Relaxed point defects in Ca3Al2O6 (R-3)

Each is one defect in a periodic cell, named by the atoms that it adds and removes. Nearby atoms may have rearranged, and its site needn't be the most stable one. Unless it was free, the lattice is the bulk crystal's, which may come from another functional.

One O vacancy (Al12Ca18O35), relaxed in r2SCAN:
65
Lattice="5.4108 -9.3717 0 -16.2323 9.3717 0 0 -6.2478 -8.9247" pbc="T T T"
Ca -0.031 -6.233 -8.899
O -0.556 -10.328 -8.794
O -7.041 -4.681 -8.78
O 1.977 -13.065 -8.736
Al -3.027 -7.892 -7.587
Ca -5.435 -3.122 -7.596
Al -10.712 -2.831 -7.539
Al -13.332 1.327 -7.527
O -14.737 2.346 -7.317
O -1.45 -7.216 -7.234
O -10.935 -4.535 -7.21
O 2.356 -9.681 -7.073
O -4.191 -6.631 -7.106
O -9.016 -2.538 -7.071
Ca -0.161 -9.262 -6.784
Ca -2.565 -4.627 -6.787
Ca -8.113 -4.945 -6.748
O -8.401 0.21 -6.36
O -11.803 -2.202 -6.313
O -12.337 2.032 -6.252
O -5.906 -4.812 -5.957
O -3.666 -2.733 -5.895
O -6.592 -1.829 -5.947
Al 2.928 -10.819 -5.8
Al -5.44 -6.498 -5.82
Al -8.298 -1.458 -5.828
Ca -0.005 -6.269 -5.734
O 0.171 -8.322 -4.67
O -1.906 -5.435 -4.669
Ca -2.622 -7.67 -4.575
O -14.543 4.262 -4.611
Ca -16.103 6.071 -4.556
Ca 2.495 -7.835 -4.388
Ca -5.417 -3.131 -4.436
O 3.289 -9.984 -4.269
O -9.198 -1.573 -4.307
O -10.267 2.147 -4.315
Ca -10.741 -0.034 -3.3
Al -2.428 -4.786 -3.125
Al -5.501 0.279 -3.115
Al -13.719 4.465 -3.068
O -3.969 -4.03 -2.784
O -6.936 -3.862 -2.801
O -5.288 -1.421 -2.774
O -1.272 -3.522 -2.662
O -7.181 0.603 -2.615
O -13.16 2.872 -2.502
Ca -2.935 -1.641 -2.38
Ca -8.151 -1.795 -2.257
Ca -10.652 3.189 -2.272
O -4.305 0.902 -1.977
O -2.537 -6.052 -1.904
O 1.46 -4.11 -1.887
O -9.641 1.204 -1.521
O -15.887 7.744 -1.549
Al -0.036 -3.334 -1.38
Al -7.947 1.644 -1.371
Al 2.57 -7.747 -1.241
Ca -5.436 -3.135 -1.234
O -3.512 -2.314 -0.212
O -7.085 -1.899 -0.151
O -11.006 4.183 -0.167
Ca -2.775 -4.56 -0.086
Ca -5.49 -0.085 -0.137
Ca -13.39 4.62 -0.068
